Relaxed structures from a DFT study of an ordered monolayer of the carboxylic acid C12H24O3 (R-COOH → RCOO* + ½ H2, R = 11-hydroxyundecyl) on bare Mo(110)

They can include metastable forms, forms that only their symmetry keeps from distorting, and reference structures, such as a clean host or a free molecule. Many lattices were held, and may come from another functional. Learned potentials proposed many of the starting structures, and made any amorphous part.

A slab (12 C, 23 H, 12 Mo and 3 O atoms), relaxed in rev-vdW-DF2 with the first 6 atoms held:
50
Lattice="0.9076 5.1342 0 -3.6304 2.5671 0 0 0 42" pbc="T T F"
Mo -1.815 1.284 1
Mo -2.723 3.851 1
Mo 0 3.851 1
Mo 0 0 3.223
Mo -0.908 2.567 3.223
Mo -1.815 5.134 3.223
Mo -2.723 3.837 5.439
Mo 0.007 3.869 5.436
Mo -0.909 6.415 5.476
Mo -0.872 2.519 7.572
Mo -1.824 5.15 7.556
Mo 0.882 5.106 7.803
O -2.053 2.35 9.348
O -0.645 5.213 9.379
C -1.137 1.37 9.62
H -2.857 4.284 10.549
C -0.271 1.557 10.861
H -0.773 3.631 11.223
H -0.275 0.59 11.398
C -0.679 2.695 11.799
H -1.671 2.491 12.244
H -2.284 5.662 12.419
C 0.373 2.867 12.897
H -3.11 4.472 13.426
H -0.106 4.921 13.404
C 0.05 3.955 13.922
H -0.913 3.723 14.418
H -2.432 1.769 14.475
C -2.486 6.681 14.978
H -0.193 1.037 15.506
H -2.334 5.712 15.493
C -0.05 0.064 16.016
H -0.106 4.982 16.519
H -1.614 2.972 16.563
C -2.578 2.766 17.067
H -2.442 1.793 17.579
H -2.961 4.829 17.588
C -2.846 3.856 18.105
H -0.188 1.099 18.599
H -0.773 4.111 18.658
C -1.748 3.971 19.164
H -2.048 6.077 19.584
H -1.67 3.022 19.727
C -1.974 5.126 20.143
H -2.939 4.989 20.667
H 0.125 5.311 20.663
C -0.854 5.254 21.168
H -0.84 4.362 21.826
O -1.845 1.329 21.947
H -1.791 6.464 22.42

A slab (12 C, 23 H, 12 Mo and 3 O atoms), relaxed in rev-vdW-DF2 with the first 6 atoms held:
50
Lattice="0.9076 5.1342 0 -3.6304 2.5671 0 0 0 42" pbc="T T F"
Mo -1.815 1.284 1
Mo -2.723 3.851 1
Mo 0 3.851 1
Mo 0 0 3.223
Mo -0.908 2.567 3.223
Mo -1.815 5.134 3.223
Mo -1.815 1.283 5.414
Mo -2.72 3.849 5.468
Mo -0.002 3.852 5.468
Mo -2.722 7.699 7.528
Mo -0.898 2.55 7.67
Mo -1.826 5.15 7.668
O -1.103 2.752 9.773
O -1.611 4.944 9.751
C -1.362 3.852 10.373
C -1.366 3.902 11.874
H -0.21 5.729 11.895
H -2.329 4.344 12.186
H 0.749 4.272 12.208
H -1.318 2.876 12.273
C -0.219 4.761 12.431
C -0.379 4.984 13.935
H -0.089 1.65 14.04
H -1.353 5.479 14.118
H -2.832 2.741 14.436
H -0.442 4.005 14.45
C -0.176 0.683 14.573
C -0.412 0.95 16.06
H -1.386 1.463 16.187
H -2.834 5.31 16.163
H -1.969 3.835 16.603
H 0.398 5.121 16.597
C -2.942 4.354 16.712
C -3.201 4.649 18.189
H -0.541 2.607 18.292
H -1.988 6.435 18.279
H -3.318 3.695 18.74
H -1.131 4.965 18.746
C -2.102 5.488 18.843
H -2.152 2.533 20.31
C -2.366 5.809 20.315
H 0.265 3.708 20.415
H -1.222 1.131 20.86
C -2.219 1.608 20.913
H -2.4 4.872 20.902
C -2.525 1.999 22.354
H -2.638 7.548 22.422
O -1.659 3.041 22.845
H -0.778 2.656 23.013
H -1.579 6.246 23.015

A slab (12 C, 23 H, 12 Mo and 3 O atoms), relaxed in rev-vdW-DF2 with the first 6 atoms held:
50
Lattice="0.9076 5.1342 0 -3.6304 2.5671 0 0 0 42" pbc="T T F"
Mo -1.815 1.284 1
Mo -2.723 3.851 1
Mo 0 3.851 1
Mo 0 0 3.223
Mo -0.908 2.567 3.223
Mo -1.815 5.134 3.223
Mo -1.816 1.283 5.416
Mo -2.72 3.85 5.467
Mo -0.001 3.852 5.468
Mo -3.625 2.573 7.53
Mo -0.897 2.557 7.67
Mo -1.819 5.154 7.673
O -1.046 2.775 9.757
O -1.52 4.972 9.772
C -1.187 3.892 10.37
H -0.566 0.537 11.804
C -0.913 3.911 11.851
H -0.133 3.153 12.038
H -1.317 5.997 12.29
H -1.819 3.542 12.372
C -0.493 5.271 12.41
H 0.28 1.776 13.937
C -0.083 5.156 13.879
H 0.742 4.422 13.969
C -0.556 1.34 14.519
H -1.382 2.076 14.452
H -0.922 4.728 14.463
C -0.129 1.186 15.978
H -2.934 3.017 16.043
H -2.486 5.504 16.049
H -0.963 0.748 16.561
C 0.309 2.498 16.63
H -0.517 3.234 16.567
C -2.895 4.905 18.09
H -2.07 4.169 18.153
H -1.615 6.647 18.161
H -0.1 1.899 18.669
H 0.354 4.39 18.669
C -2.455 6.216 18.741
H -1.628 2.661 20.211
C -2.035 6.064 20.204
H -1.238 5.301 20.284
C -2.458 2.246 20.812
H -3.268 2.998 20.781
H -2.883 5.675 20.798
C -1.986 2.093 22.246
H -1.13 1.395 22.295
O -1.597 3.397 22.735
H -1.893 6.808 22.871
H -1.059 3.273 23.537

A slab (24 C, 46 H, 28 Mo and 6 O atoms), relaxed in rev-vdW-DF2 with the first 14 atoms held:
104
Lattice="-9.076 2.5671 0 -0.9076 -5.1342 0 0 0 42" pbc="T T F"
Mo -2.723 -3.851 1
Mo -9.076 -1.284 1
Mo -6.353 -1.284 1
Mo -3.63 -1.284 1
Mo -0.908 -1.284 1
Mo -7.261 1.283 1
Mo -4.538 1.284 1
Mo -7.261 -2.567 3.223
Mo -4.538 -2.567 3.223
Mo -1.815 -2.567 3.223
Mo -8.168 0 3.223
Mo -5.446 0 3.223
Mo -2.723 0 3.223
Mo 0 0 3.223
Mo -9.048 -1.274 5.433
Mo -6.354 -1.287 5.422
Mo -3.617 -1.271 5.445
Mo -2.734 -3.867 5.456
Mo -0.923 -1.272 5.471
Mo -7.263 1.296 5.478
Mo -4.538 1.279 5.477
Mo -0.941 -5.092 7.611
Mo -4.588 -2.574 7.61
Mo -1.818 -2.575 7.554
Mo -5.48 -0.051 7.561
Mo -8.203 -0.027 7.628
Mo -7.238 -2.567 7.702
Mo -2.787 -0.046 7.793
O -2.099 -1.419 9.345
O -5.917 1.167 9.309
O -8.841 1.267 9.284
O -4.485 -3.756 9.375
C -5.72 -3.164 9.574
C -0.957 -0.668 9.574
H -9.356 -1.115 10.375
H -4.362 -0.875 10.576
H -6.756 -1.703 10.726
H -2.751 -4.31 10.782
C -5.893 -2.38 10.863
C -1.004 0.114 10.861
C -9.71 -1.714 11.237
C -4.684 -1.591 11.354
H -8.908 -2.44 11.461
H -3.83 -2.275 11.506
H -6.198 -3.119 11.634
H -1.275 -0.6 11.663
H -8.246 0.486 12.088
H -1.654 -2.625 12.157
C -0.878 -3.366 12.433
H -5.809 -0.115 12.465
H -3.383 0.591 12.471
C -4.993 -0.839 12.652
C -8.706 -0.075 12.926
H -7.953 -0.822 13.243
C -3.786 -0.103 13.232
H -1.31 -3.952 13.265
H -5.385 -1.55 13.408
H -2.978 -0.833 13.437
H -8.14 -3.041 13.839
H -0.655 -0.932 13.767
C -9 0.869 14.09
H -5.788 -3.707 14.299
H -3.341 -3.079 14.296
C -4.09 0.683 14.509
C -7.76 1.556 14.653
H -0.425 -2.262 14.899
H -7.052 0.787 15.016
C -3.772 -3.736 15.078
H -2.988 -4.482 15.314
H -4.509 0.001 15.275
H -9.659 -1.812 15.411
H -7.153 -1.468 15.6
C -8.983 -2.603 15.786
H -4.835 -2.141 16.078
H -2.387 -1.564 16.074
C -4.066 -2.898 16.323
C -7.739 -1.964 16.4
H -8.641 2.002 16.576
H -7.083 -2.754 16.811
C -2.825 -2.195 16.872
H -4.513 -3.535 17.11
H -2.055 -2.949 17.124
H -8.677 -0.138 17.079
H -6.176 0.128 17.318
C -8.05 -0.948 17.499
H -1.41 -0.005 17.794
H -3.861 -0.568 17.857
C -3.095 -1.326 18.099
C -6.782 -0.351 18.11
H -8.664 -1.422 18.289
H -6.16 -1.157 18.539
C -1.832 -0.63 18.602
H -7.713 1.49 18.773
H -3.529 -1.949 18.905
H -1.067 -1.384 18.859
C -7.077 0.682 19.18
H -3.779 -4.136 19.576
O -5.821 1.225 19.644
C -2.08 0.26 19.804
H -7.63 0.216 20.022
O -1.745 -4.209 20.127
H -6.924 -3.165 20.243
H -2.428 -0.345 20.667
H -1.918 -3.555 20.828

A slab (24 C, 46 H, 28 Mo and 6 O atoms), relaxed in rev-vdW-DF2 with the first 14 atoms held:
104
Lattice="0 7.7012 0 -6.3532 2.5671 0 0 0 42" pbc="T T F"
Mo -1.815 1.284 1
Mo -5.446 3.851 1
Mo -2.723 3.851 1
Mo 0 3.851 1
Mo -3.63 6.418 1
Mo -0.908 6.418 1
Mo -4.538 8.985 1
Mo 0 0 3.223
Mo -3.63 2.567 3.223
Mo -0.908 2.567 3.223
Mo -4.538 5.134 3.223
Mo -1.815 5.134 3.223
Mo -5.446 7.701 3.223
Mo -2.723 7.701 3.223
Mo -1.855 1.284 5.438
Mo -3.642 6.396 5.442
Mo -4.506 8.994 5.422
Mo -5.431 3.839 5.469
Mo -2.737 3.879 5.47
Mo -6.346 6.419 5.464
Mo -0.904 6.415 5.469
Mo -6.282 2.559 7.522
Mo -0.94 2.552 7.498
Mo -5.382 7.697 7.619
Mo -2.681 7.687 7.631
Mo -3.644 2.577 7.745
Mo -4.556 5.091 7.712
Mo -1.836 5.152 7.652
O -0.406 4.905 9.269
O -6.085 5.223 9.298
C -5.766 6.55 9.56
O -2.274 7.934 9.682
O -3.059 2.334 9.793
C -2.416 1.347 10.302
H -3.238 5.796 10.591
C -5.142 6.774 10.919
H -4.743 7.802 10.958
H -6.22 3.14 11.117
H -4.502 4.73 11.221
C -4.081 5.749 11.307
C -1.748 1.501 11.642
H -1.36 2.532 11.697
H -5.975 6.739 11.656
H -1.058 7.154 11.781
C -0.646 0.47 11.897
H -2.528 1.432 12.424
H -1.686 4.945 12.431
C -3.565 5.967 12.728
H -3.129 6.979 12.82
H -4.528 2.166 12.868
H -2.983 3.916 13.05
C -2.533 4.923 13.146
C -0.028 0.628 13.284
H -5.915 4.196 13.377
H -4.415 5.942 13.439
H -5.807 8.821 13.493
C -5.347 9.821 13.612
H -0.83 0.599 14.048
H -0.157 4.036 14.278
C -2.011 5.11 14.568
H -1.545 6.11 14.666
H -2.942 8.856 14.71
H -1.482 3.037 14.884
C -4.78 2.253 15.026
C -1.011 4.034 14.986
H -4.287 3.239 15.135
H -2.865 5.109 15.275
H -4.284 7.863 15.281
C -3.799 8.849 15.412
H -5.621 9.959 15.749
H -4.983 5.705 16.088
C -0.484 4.2 16.41
H -0.017 5.197 16.518
H -1.412 7.941 16.513
H -6.304 4.69 16.675
C -5.833 5.685 16.799
C -3.277 8.977 16.844
H -2.811 2.271 16.979
H -1.332 4.184 17.122
H -2.718 6.896 17.075
C -2.266 7.896 17.219
H -4.127 8.945 17.553
H -3.477 4.692 17.839
C -5.299 5.812 18.227
H -6.149 9.759 18.189
H -4.825 3.713 18.422
H -4.818 6.797 18.369
C -4.319 4.685 18.556
C -1.736 8.021 18.649
H -1.379 1.356 18.811
H -0.935 5.998 18.814
H -6.146 5.786 18.939
C -0.596 7.043 18.938
H -2.568 7.877 19.365
C -3.769 4.747 19.967
H -3.053 5.581 20.077
O -3.103 3.484 20.232
H -4.367 1.999 20.322
C -6.337 9.781 20.328
H -6.186 3.157 20.537
O -5.103 9.065 20.476
H -4.587 4.903 20.697
H -2.636 3.548 21.085
H -0.681 6.836 21.099

A slab (24 C, 46 H, 28 Mo and 6 O atoms), relaxed in rev-vdW-DF2 with the first 14 atoms held:
104
Lattice="4.538 10.2683 0 -3.6304 2.5671 0 0 0 42" pbc="T T F"
Mo -1.815 1.284 1
Mo -2.723 3.851 1
Mo 0 3.851 1
Mo -0.908 6.418 1
Mo 1.815 6.418 1
Mo 0.908 8.985 1
Mo 3.63 8.985 1
Mo 0 0 3.223
Mo -0.908 2.567 3.223
Mo -1.815 5.134 3.223
Mo 0.908 5.134 3.223
Mo 0 7.701 3.223
Mo 2.723 7.701 3.223
Mo 1.815 10.268 3.223
Mo 3.628 8.993 5.386
Mo -0.018 3.834 5.452
Mo -2.725 3.865 5.483
Mo -0.884 6.425 5.45
Mo 1.821 6.411 5.483
Mo 0.909 8.978 5.478
Mo 2.714 11.553 5.472
Mo 1.824 10.242 7.541
Mo -3.626 2.568 7.596
Mo -1.829 5.144 7.576
Mo 0.986 5.114 7.601
Mo 2.755 7.751 7.565
Mo -0.916 2.609 7.806
Mo 0.044 7.74 7.842
O -0.268 1.227 9.347
O -1.571 3.943 9.381
O 0.832 6.291 9.355
O -0.483 9.204 9.368
C -2.703 3.179 9.623
C 2.087 5.787 9.632
H 0.991 3.375 10.517
H 3.582 9.113 10.481
H -1.948 1.579 10.8
C -2.686 2.387 10.912
C 2.226 5.095 10.968
H -0.417 7.174 10.992
C 1.131 4.106 11.335
H 0.171 4.64 11.424
C 4.126 9.528 11.352
H -2.291 3.062 11.697
H 2.254 5.906 11.722
H 3.505 10.349 11.747
H 1.03 10.089 11.951
H -1.391 5.179 12.433
H 2.173 7.884 12.416
C 0.637 11.01 12.422
H -0.341 2.185 12.498
C 1.461 3.369 12.637
C 2.963 8.128 13.156
H 1.393 11.324 13.169
C 0.246 2.703 13.279
H -1.719 6.64 13.363
H -0.13 8.655 13.646
H -0.414 3.492 13.683
H 2.608 9.035 13.68
H -2.571 3.381 13.948
H 1.04 6.326 14.15
C -0.524 9.552 14.162
C 0.576 1.705 14.389
H 3.09 11.23 14.459
C 1.812 6.622 14.892
H 0.246 9.828 14.909
H -2.31 4.712 15.082
C -0.66 1.27 15.174
H -1.229 7.169 15.406
H 1.412 7.519 15.401
H 0.857 12.074 15.595
H -1.072 2.14 15.718
H -0.067 4.836 15.9
C 1.991 5.496 15.912
H 2.063 9.77 16.247
C 4.126 10.392 16.153
C 0.704 5.117 16.646
H -0.873 8.365 16.653
H -3.225 2.963 16.848
C 2.881 10.017 16.954
H 1.248 3.074 17.103
H 0.307 6 17.179
H 3.469 7.972 17.327
H 2.533 10.895 17.53
H -1.205 3.378 17.637
C 0.88 3.967 17.64
H 1.018 8.208 17.877
C 3.088 8.836 17.902
C -0.417 3.622 18.374
H 1.67 4.226 18.372
C 1.801 8.437 18.624
H 3.88 9.087 18.636
H 0.119 1.559 18.781
H -0.773 4.502 18.939
H 2.373 6.372 18.949
H 1.423 9.286 19.223
C -0.267 2.444 19.318
C 1.968 7.227 19.522
O -1.565 2.154 19.885
H 0.458 2.682 20.122
O 0.673 6.892 20.068
H 2.685 7.445 20.339
H -1.472 1.372 20.459
H 0.778 6.097 20.622

A slab (12 C, 23 H, 16 Mo and 3 O atoms), relaxed in rev-vdW-DF2 with the first 8 atoms held:
54
Lattice="5.4456 0 0 -1.8152 5.1342 0 0 0 42" pbc="T T F"
Mo 0.908 1.284 1
Mo 3.63 1.284 1
Mo 0 3.851 1
Mo 2.723 3.851 1
Mo 0 0 3.223
Mo 2.723 0 3.223
Mo -0.908 2.567 3.223
Mo 1.815 2.567 3.223
Mo 2.732 3.837 5.415
Mo 0.896 1.293 5.469
Mo 3.625 1.29 5.489
Mo 0.01 3.865 5.458
Mo 2.656 0.029 7.643
Mo 1.782 2.635 7.625
Mo 3.604 5 7.565
Mo -0.855 2.528 7.718
O -0.391 1.116 9.315
O 1.95 1.331 9.291
C 0.714 1.918 9.545
H -1.07 3.856 10.283
C 0.676 2.706 10.838
H 1.432 3.509 10.77
C -0.697 3.288 11.164
H 4.025 2.467 11.32
H 1.004 2.027 11.652
H 4.772 0.146 11.888
H 0.016 5.06 12.17
C -0.669 4.215 12.377
C 3.395 4.749 12.757
H 2.718 3.896 12.962
H -0.232 3.678 13.244
H 3.411 1.614 13.494
H 0.466 1.393 13.777
C 5.231 0.542 13.972
C 3.85 1.076 14.357
H 3.171 0.224 14.556
H 0.223 0.004 14.836
H 2.031 3.034 15.112
H -0.909 2.864 15.364
C 3.873 2.003 15.574
C 2.488 2.511 15.976
H 1.828 1.652 16.2
H 4.337 1.471 16.428
H 0.684 4.504 16.621
H 3.18 4.301 16.983
C 2.495 3.453 17.181
C 1.099 3.987 17.506
H 0.429 3.134 17.726
H 2.897 2.916 18.062
H 3.604 0.652 18.503
C 1.081 4.958 18.679
O 1.617 0.46 18.861
H -0.857 4.898 19.042
H 1.394 4.444 19.609

A slab (12 C, 23 H, 16 Mo and 3 O atoms), relaxed in rev-vdW-DF2 with the first 8 atoms held:
54
Lattice="-5.4456 0 0 -0.9076 -5.1342 0 0 0 42" pbc="T T F"
Mo -5.446 -3.851 1
Mo -2.723 -3.851 1
Mo -3.63 -1.284 1
Mo -0.908 -1.284 1
Mo -4.538 -2.567 3.223
Mo -1.815 -2.567 3.223
Mo -2.723 0 3.223
Mo 0 0 3.223
Mo -5.443 -3.862 5.432
Mo -2.695 -3.841 5.446
Mo -3.642 -1.274 5.472
Mo -0.913 -1.271 5.481
Mo -3.661 -5.119 7.629
Mo -4.624 -2.608 7.59
Mo -1.832 -2.623 7.619
Mo -5.445 -0.015 7.697
O -2.626 -1.368 9.257
O -4.971 -1.339 9.341
C -3.782 -0.646 9.55
H -3.04 -3.708 10.295
H -5.47 -4.273 10.825
C -4.657 -5.021 10.858
H -2.53 -5.105 11.246
C -3.324 -4.341 11.158
H -4.007 -0.603 11.666
H -1.747 -2.173 11.829
H -4.17 -2.717 12.3
C -3.372 -3.477 12.415
C -2.041 -2.783 12.706
H -1.249 -3.546 12.823
H -3.665 -4.094 13.287
H -0.476 -0.572 13.395
H -2.881 -1.149 13.849
C -2.082 -1.907 13.958
H -5.399 -1.965 14.346
C -0.757 -1.208 14.257
H -2.371 -2.527 14.83
H -5.579 -4.121 14.948
H -2.507 -4.74 15.438
C -0.792 -0.356 15.527
C -5.823 -4.778 15.807
H -4.099 -0.392 15.843
H -4.307 -2.555 16.405
H -1.06 -0.995 16.391
C -5.81 -3.945 17.092
H -1.192 -3.212 17.074
H -3.639 -3.929 17.29
C -4.481 -3.211 17.28
H -6.013 -4.595 17.965
H -3.227 -0.899 17.965
C -4.407 -2.37 18.549
H -5.287 -1.702 18.622
O -3.182 -1.617 18.625
H -4.412 -3.016 19.441

A slab (12 C, 23 H, 16 Mo and 3 O atoms), relaxed in rev-vdW-DF2 with the first 8 atoms held:
54
Lattice="-5.4456 0 0 -0.9076 -5.1342 0 0 0 42" pbc="T T F"
Mo -5.446 -3.851 1
Mo -2.723 -3.851 1
Mo -3.63 -1.284 1
Mo -0.908 -1.284 1
Mo -4.538 -2.567 3.223
Mo -1.815 -2.567 3.223
Mo -2.723 0 3.223
Mo 0 0 3.223
Mo -5.436 -3.854 5.427
Mo -2.705 -3.84 5.455
Mo -3.654 -1.267 5.475
Mo -0.916 -1.266 5.48
Mo -1.8 -2.656 7.583
Mo -4.623 -2.596 7.636
Mo -2.819 -0.006 7.644
Mo -0.969 -5.114 7.696
O -2.903 -1.554 9.151
O -5.197 -1.298 9.34
C -3.96 -0.676 9.51
H -3.072 -3.873 10.262
H -5.509 -4.36 10.897
C -3.815 -0.001 10.853
C -3.359 -4.507 11.125
H -1.678 -0.16 11.192
H -4.059 -0.75 11.635
H -1.747 -2.349 11.791
H -4.166 -2.883 12.289
C -3.372 -3.648 12.388
C -2.039 -2.956 12.671
H -1.245 -3.718 12.793
H -3.657 -4.268 13.261
H -0.489 -0.731 13.362
H -2.891 -1.325 13.808
C -2.087 -2.077 13.92
C -0.769 -1.367 14.225
H -5.406 -2.117 14.32
H -2.375 -2.698 14.791
H -5.608 -4.27 14.919
H -2.538 -4.904 15.4
C -0.817 -0.513 15.493
C -5.855 -4.924 15.778
H -4.126 -0.534 15.823
H -4.35 -2.691 16.39
H -1.084 -1.153 16.357
H -1.24 -3.359 17.033
C -5.855 -4.088 17.061
H -3.687 -4.062 17.285
C -4.532 -3.348 17.263
H -6.064 -4.735 17.935
H -3.293 -1.042 17.955
C -4.481 -2.506 18.534
H -5.366 -1.844 18.595
O -3.263 -1.745 18.63
H -4.495 -3.154 19.425
